Relaxed crystal structures

Sc14Zr21N28S (R-3), no spin, relaxed in r2SCAN:
{"group": "R-3", "cell": {"a": 8.536, "c": 39.973}, "sites": [["Zr", "3a", 0, 0, 0], ["Zr", "18f", 0.2864, 0.858, 0], ["Zr", "6c", 0, 0, 0.2013], ["Zr", "18f", 0.2865, 0.8634, 0.2046], ["Zr", "18f", 0.7169, 0.1486, 0.2024], ["Sc", "6c", 0, 0, 0.3991], ["Sc", "18f", 0.2871, 0.8566, 0.3999], ["Sc", "18f", 0.7139, 0.1443, 0.3997], ["N", "6c", 0, 0, 0.0971], ["N", "18f", 0.2868, 0.8581, 0.0974], ["N", "18f", 0.7166, 0.1452, 0.0971], ["N", "6c", 0, 0, 0.3015], ["N", "18f", 0.286, 0.8571, 0.3017], ["N", "18f", 0.7145, 0.1432, 0.3016], ["S", "3b", 0, 0, 0.5]]}

Sc2Zr3N4 (R-3m), no spin, relaxed in r2SCAN:
{"group": "R-3m", "cell": {"a": 3.212, "c": 39.632}, "sites": [["Zr", "3a", 0, 0, 0], ["Zr", "6c", 0, 0, 0.2013], ["Sc", "6c", 0, 0, 0.4007], ["N", "6c", 0, 0, 0.0979], ["N", "6c", 0, 0, 0.3015]]}

Sc2Zr3N4 (P-3m1), relaxed in revTPSS:
{"group": "P-3m1", "cell": {"a": 3.224, "c": 13.072}, "sites": [["Sc", "2d", "1/3", "2/3", 0.2016], ["Zr", "1a", 0, 0, 0], ["Zr", "2d", "1/3", "2/3", 0.6027], ["N", "2c", 0, 0, 0.2986], ["N", "2d", "1/3", "2/3", 0.9018]]}

Zr36O (P-3m1), no spin, relaxed in r2SCAN:
{"group": "P-3m1", "cell": {"a": 9.746, "c": 10.322}, "sites": [["O", "1a", 0, 0, 0], ["Zr", "6i", 0.1105, 0.8895, 0.1257], ["Zr", "6i", 0.4442, 0.5558, 0.1261], ["Zr", "6i", 0.7774, 0.2226, 0.1263], ["Zr", "6i", 0.2225, 0.7775, 0.375], ["Zr", "6i", 0.5554, 0.4446, 0.3745], ["Zr", "6i", 0.8884, 0.1116, 0.3742]]}
